Relaxed structures: Fm-3m LaS(100) on Cm AlGa3N4(010) [wurtzite (11-20)]

10 cells of LaS(100) on 3 of AlGa3N4(010), with [001] along [102]; the film is strained by +2.5% and −4.3% in the plane and +0.4% along its normal. The learned potential PET-MAD placed the film on the substrate, for up to three pairs of terminations. DFT then relaxed up to 6 Å on each side of the interface, with the rest of the substrate held and the rest of the film rigid, and the same atoms of each slab alone.

The interface (36 Al, 108 Ga, 40 La, 144 N and 40 S atoms), relaxed in r2SCAN+rVV10:
368
Lattice="5.4764 10.2742 0 -10.9499 10.2742 0 0 0 43.2" pbc="T T F"
N -4.572 5.853 7.043
N 0.904 5.853 7.043
N -10.073 10.92 7.001
N -4.597 10.92 7.001
N 0.878 10.92 7.001
N -4.571 16.127 7.043
N -2.72 3.216 7.109
N -8.238 8.364 7.056
N -2.763 8.364 7.056
N 2.712 8.364 7.056
N -8.194 13.491 7.109
N -2.719 13.491 7.109
Ga 1.083 2.449 7.265
Ga -2.937 5.029 7.25
Ga 2.538 5.029 7.25
Al -4.382 7.612 7.284
Al 1.093 7.612 7.284
Ga -8.393 10.172 7.253
Ga -2.918 10.172 7.253
Ga 2.558 10.172 7.253
Ga -4.392 12.723 7.265
Ga 1.083 12.723 7.265
Ga -2.937 15.303 7.25
Al -4.381 17.886 7.284
Al -1.81 2.589 8.602
N -0.04 3.203 8.62
Ga -5.489 5.155 8.57
Ga -0.014 5.155 8.57
N -1.826 5.781 8.611
Ga -7.281 7.72 8.581
Ga -1.806 7.72 8.581
Ga 3.67 7.72 8.581
N -5.439 8.324 8.634
N 0.037 8.324 8.634
Ga -5.5 10.276 8.569
Ga -0.024 10.276 8.569
Ga 5.451 10.276 8.569
N -7.304 10.965 8.609
N -1.828 10.965 8.609
N 3.647 10.965 8.609
Al -7.285 12.863 8.602
Al -1.809 12.863 8.602
N -5.514 13.478 8.62
N -0.039 13.478 8.62
Ga -5.488 15.429 8.57
N -7.3 16.055 8.611
N -1.825 16.055 8.611
N -5.438 18.598 8.634
Ga 0.919 2.582 10.227
N -2.692 3.173 10.208
Ga -2.744 5.136 10.22
Ga 2.731 5.136 10.22
N -4.567 5.814 10.195
N 0.909 5.814 10.195
Al -4.553 7.716 10.226
Al 0.922 7.716 10.226
N -8.237 8.336 10.203
N -2.762 8.336 10.203
N 2.714 8.336 10.203
Ga -8.212 10.288 10.227
Ga -2.737 10.288 10.227
Ga 2.739 10.288 10.227
N -10.05 10.908 10.19
N -4.575 10.908 10.19
N 0.901 10.908 10.19
Ga -4.555 12.856 10.227
Ga 0.92 12.856 10.227
N -8.166 13.447 10.208
N -2.691 13.447 10.208
Ga -2.743 15.41 10.22
N -4.566 16.088 10.195
Al -4.552 17.991 10.226
Ga 0 -0.001 11.783
Al -1.822 2.587 11.783
N -0.035 3.205 11.783
Ga -5.465 5.158 11.783
Ga 0.01 5.158 11.783
N -1.823 5.774 11.783
Ga -7.298 7.718 11.783
Ga -1.823 7.718 11.783
Ga 3.652 7.718 11.783
N -5.434 8.312 11.783
N 0.042 8.312 11.783
Ga -5.475 10.273 11.783
Ga 0.001 10.273 11.783
N -7.291 10.964 11.783
N -1.816 10.964 11.783
N 3.659 10.964 11.783
Al -7.296 12.861 11.783
Al -1.821 12.861 11.783
N -5.509 13.48 11.783
N -0.034 13.48 11.783
Ga -5.464 15.432 11.783
N -7.298 16.049 11.783
N -1.823 16.049 11.783
N -5.433 18.586 11.783
Ga 0.914 2.581 13.364
N -2.697 3.175 13.364
Ga -2.737 5.136 13.364
Ga 2.738 5.136 13.364
N -4.554 5.827 13.364
N 0.921 5.827 13.364
Al -4.559 7.724 13.364
Al 0.916 7.724 13.364
N -8.247 8.342 13.364
N -2.772 8.342 13.364
N 2.704 8.342 13.364
Ga -8.203 10.295 13.364
Ga -2.727 10.295 13.364
Ga 2.748 10.295 13.364
N -10.036 10.912 13.364
N -4.561 10.912 13.364
N 0.915 10.912 13.364
Ga -4.56 12.855 13.364
Ga 0.915 12.855 13.364
N -8.171 13.449 13.364
N -2.696 13.449 13.364
Ga -2.736 15.41 13.364
N -4.553 16.101 13.364
Al -4.558 17.998 13.364
Ga 0 -0.001 14.945
Al -1.822 2.587 14.945
N -0.035 3.205 14.945
Ga -5.465 5.158 14.945
Ga 0.01 5.158 14.945
N -1.823 5.774 14.945
Ga -7.298 7.718 14.945
Ga -1.823 7.718 14.945
Ga 3.652 7.718 14.945
N -5.434 8.312 14.945
N 0.042 8.312 14.945
Ga -5.475 10.273 14.945
Ga 0.001 10.273 14.945
N -7.291 10.964 14.945
N -1.816 10.964 14.945
N 3.659 10.964 14.945
Al -7.296 12.861 14.945
Al -1.821 12.861 14.945
N -5.509 13.48 14.945
N -0.034 13.48 14.945
Ga -5.464 15.432 14.945
N -7.298 16.049 14.945
N -1.823 16.049 14.945
N -5.433 18.586 14.945
Ga 0.914 2.581 16.526
N -2.697 3.175 16.526
Ga -2.737 5.136 16.526
Ga 2.738 5.136 16.526
N -4.554 5.827 16.526
N 0.921 5.827 16.526
Al -4.559 7.724 16.526
Al 0.916 7.724 16.526
N -8.247 8.342 16.526
N -2.772 8.342 16.526
N 2.704 8.342 16.526
Ga -8.203 10.295 16.526
Ga -2.727 10.295 16.526
Ga 2.748 10.295 16.526
N -10.036 10.912 16.526
N -4.561 10.912 16.526
N 0.915 10.912 16.526
Ga -4.56 12.855 16.526
Ga 0.915 12.855 16.526
N -8.171 13.449 16.526
N -2.696 13.449 16.526
Ga -2.736 15.41 16.526
N -4.553 16.101 16.526
Al -4.558 17.998 16.526
Ga 0 -0.001 18.106
Al -1.822 2.587 18.106
N -0.035 3.205 18.106
Ga -5.465 5.158 18.106
Ga 0.01 5.158 18.106
N -1.823 5.774 18.106
Ga -7.298 7.718 18.106
Ga -1.823 7.718 18.106
Ga 3.652 7.718 18.106
N -5.434 8.312 18.106
N 0.042 8.312 18.106
Ga -5.475 10.273 18.106
Ga 0.001 10.273 18.106
N -7.291 10.964 18.106
N -1.816 10.964 18.106
N 3.659 10.964 18.106
Al -7.296 12.861 18.106
Al -1.821 12.861 18.106
N -5.509 13.48 18.106
N -0.034 13.48 18.106
Ga -5.464 15.432 18.106
N -7.298 16.049 18.106
N -1.823 16.049 18.106
N -5.433 18.586 18.106
Ga 0.911 2.578 19.689
N -2.707 3.189 19.661
Ga -2.745 5.148 19.69
Ga 2.734 5.143 19.678
N -4.56 5.817 19.683
N 0.921 5.819 19.672
Al -4.561 7.715 19.669
Al 0.925 7.723 19.67
N -8.25 8.346 19.682
N 2.711 8.345 19.678
N -2.779 8.355 19.668
Ga -8.2 10.295 19.691
Ga -2.726 10.308 19.709
Ga 2.74 10.294 19.7
N -10.036 10.911 19.691
N -4.563 10.914 19.688
N 0.909 10.914 19.69
Ga -4.552 12.849 19.685
Ga 0.908 12.853 19.694
N -8.177 13.451 19.684
N -2.693 13.452 19.691
Ga -2.717 15.412 19.702
N -4.532 16.106 19.666
Al -4.561 18.009 19.695
Al -1.833 2.591 21.201
Ga -7.301 7.711 21.241
Ga -1.814 7.74 21.21
N -5.442 8.306 21.216
N 0.036 8.324 21.223
Al -7.275 12.845 21.225
Ga -5.453 15.442 21.203
N -7.284 16.05 21.24
N -0.026 3.192 21.292
Ga -5.456 5.138 21.282
Ga -0.001 5.155 21.255
N -1.824 5.796 21.267
Ga 3.661 7.73 21.269
Ga -5.467 10.257 21.277
Ga 0.006 10.281 21.292
Ga 5.456 10.28 21.259
N -7.295 10.947 21.284
N -1.823 10.961 21.316
N 3.639 10.97 21.298
Al -1.797 12.856 21.255
N -5.489 13.486 21.279
N -0.012 13.465 21.288
N -1.821 16.04 21.302
N -5.432 18.599 21.279
N -2.706 3.241 22.779
Ga 2.707 5.144 22.82
N -4.532 5.814 22.823
N 0.921 5.822 22.779
Al -4.571 7.709 22.814
Al 0.953 7.717 22.777
N -2.793 8.383 22.813
N 2.711 8.364 22.814
N -4.577 10.937 22.848
N -8.117 13.429 22.849
N -2.682 13.451 22.846
N -4.508 16.131 22.806
Ga 0.984 2.594 22.886
Ga -2.718 5.189 22.889
N -8.301 8.316 22.852
Ga -8.208 10.256 22.882
Ga 2.714 10.309 22.943
N -10.032 10.922 22.858
N 0.895 10.906 22.882
Ga 0.905 12.84 22.939
Ga -4.501 12.853 22.873
Ga -2.692 15.392 22.934
Al -4.621 18.029 22.927
Ga -2.728 10.334 22.968
Al -1.516 2.591 23.98
Ga -5.701 15.37 24.007
Ga -7.142 7.476 24.123
Ga -1.636 7.652 24.096
Al -6.997 12.67 24.146
N -5.558 8.349 24.204
N 0.071 8.272 24.311
Ga 5.325 10.241 24.278
Al -1.703 12.769 24.275
N -7.363 15.983 24.4
N 0.079 3.274 24.502
Ga -5.224 5.114 24.542
N -1.862 5.837 24.534
Ga 3.419 7.67 24.53
Ga -5.429 10.221 24.482
N -7.369 10.929 24.464
N 3.688 11.152 24.473
N -0.034 13.42 24.508
N -5.427 13.564 24.48
N -5.529 18.655 24.48
Ga 0.134 5.298 24.564
Ga 0.058 10.201 24.555
N -1.95 10.984 24.643
N -1.799 15.945 24.551
La 1.798 3.663 26.472
La 0.984 7.569 26.604
La -7.548 9.744 26.616
La -2.982 6.248 26.734
La -3.683 10.618 26.856
La -6.125 18.721 26.95
La -0.114 11.694 26.983
La -5.123 14.63 27.019
La -1.221 15.8 26.967
La -1.708 2.155 27.112
S -10.138 11.065 27.092
S -2.589 13.263 27.149
S -1.518 8.848 27.282
S -3.643 17.311 27.258
S -5.248 8.07 27.402
S 2.349 10.038 27.426
S -6.5 12.245 27.368
S 1.363 14.04 27.419
S -0.535 4.84 27.463
S -7.559 16.184 27.454
S -7.76 9.557 29.997
S -3.926 10.589 30.008
S -8.886 13.632 30.045
S -5.025 14.693 30.02
S -1.742 2.295 30.073
S -2.862 6.427 30.052
S 0.962 7.459 30.055
S -0.125 11.567 30.057
S -1.19 15.706 30.057
S -6.118 18.777 30.057
La -0.389 4.899 30.249
La -5.303 8.017 30.221
La -1.491 8.984 30.19
La 2.336 10.01 30.235
La -10.206 11.057 30.189
La -6.407 12.122 30.221
La -2.562 13.145 30.205
La 1.266 14.134 30.244
La -7.521 16.206 30.244
La -3.648 17.262 30.197
La -1.752 2.333 33.093
S -0.385 4.902 33.087
La -2.847 6.442 33.093
La 0.986 7.47 33.093
S -5.312 7.984 33.087
S -1.48 9.012 33.087
La -7.774 9.524 33.093
S 2.353 10.039 33.087
La -3.942 10.552 33.093
S -10.24 11.067 33.087
La -0.109 11.579 33.093
S -6.407 12.094 33.087
S -2.574 13.122 33.087
La -8.869 13.634 33.093
S 1.259 14.149 33.087
La -5.036 14.662 33.093
La -1.203 15.689 33.093
S -7.502 16.204 33.087
S -3.669 17.231 33.087
La -6.131 18.771 33.093
La -0.385 4.9 35.902
La -5.312 7.982 35.902
La -1.48 9.009 35.902
La 2.353 10.037 35.902
La -10.24 11.064 35.902
La -6.407 12.092 35.902
La -2.574 13.119 35.902
La 1.259 14.146 35.902
La -7.502 16.201 35.902
La -3.669 17.229 35.902
S -1.751 2.332 36.155
S -2.846 6.442 36.155
S 0.987 7.469 36.155
S -7.774 9.524 36.155
S -3.941 10.551 36.155
S -0.108 11.579 36.155
S -8.868 13.634 36.155
S -5.036 14.661 36.155
S -1.203 15.688 36.155
S -6.13 18.771 36.155

The strained slab of Fm-3m LaS(100) alone (40 La and 40 S atoms), relaxed in r2SCAN+rVV10:
80
Lattice="5.4764 10.2742 0 -10.9499 10.2742 0 0 0 22.4" pbc="T T F"
S -0.381 4.852 6.682
S -5.309 7.934 6.682
S -1.476 8.962 6.682
S 2.357 9.989 6.682
S -10.236 11.017 6.682
S -6.403 12.044 6.682
S -2.57 13.072 6.682
S 1.263 14.099 6.682
S -7.498 16.154 6.682
S -3.665 17.181 6.682
La -1.75 2.284 6.939
La -2.844 6.394 6.939
La 0.988 7.421 6.939
La -7.772 9.476 6.939
La -3.939 10.504 6.939
La -0.106 11.531 6.939
La -8.867 13.586 6.939
La -5.034 14.613 6.939
La -1.201 15.641 6.939
La -6.128 18.723 6.939
La -0.381 4.852 9.713
La -5.308 7.934 9.713
La -1.475 8.961 9.713
La 2.358 9.989 9.713
La -10.236 11.016 9.713
La -6.403 12.044 9.713
La -2.57 13.071 9.713
La 1.263 14.098 9.713
La -7.497 16.153 9.713
La -3.665 17.181 9.713
S -1.749 2.283 9.756
S -2.844 6.393 9.756
S 0.989 7.42 9.756
S -7.771 9.475 9.756
S -3.938 10.502 9.756
S -0.106 11.53 9.756
S -8.866 13.585 9.756
S -5.034 14.612 9.756
S -1.2 15.639 9.756
S -6.128 18.722 9.756
La -1.748 2.281 12.662
S -0.38 4.851 12.657
La -2.842 6.391 12.662
La 0.991 7.418 12.662
S -5.308 7.933 12.657
S -1.475 8.96 12.657
La -7.77 9.473 12.662
S 2.358 9.988 12.657
La -3.937 10.5 12.662
S -10.236 11.015 12.657
La -0.104 11.528 12.662
S -6.403 12.043 12.657
S -2.57 13.07 12.657
La -8.865 13.583 12.662
S 1.263 14.097 12.657
La -5.032 14.61 12.662
La -1.199 15.637 12.662
S -7.497 16.152 12.657
S -3.665 17.18 12.657
La -6.126 18.72 12.662
La -0.381 4.848 15.472
La -5.308 7.93 15.472
La -1.475 8.958 15.472
La 2.358 9.985 15.472
La -10.236 11.013 15.472
La -6.403 12.04 15.472
La -2.57 13.068 15.472
La 1.263 14.095 15.472
La -7.497 16.15 15.472
La -3.665 17.177 15.472
S -1.747 2.28 15.725
S -2.842 6.39 15.725
S 0.991 7.418 15.725
S -7.769 9.472 15.725
S -3.937 10.5 15.725
S -0.104 11.527 15.725
S -8.864 13.582 15.725
S -5.031 14.61 15.725
S -1.198 15.637 15.725
S -6.126 18.719 15.725
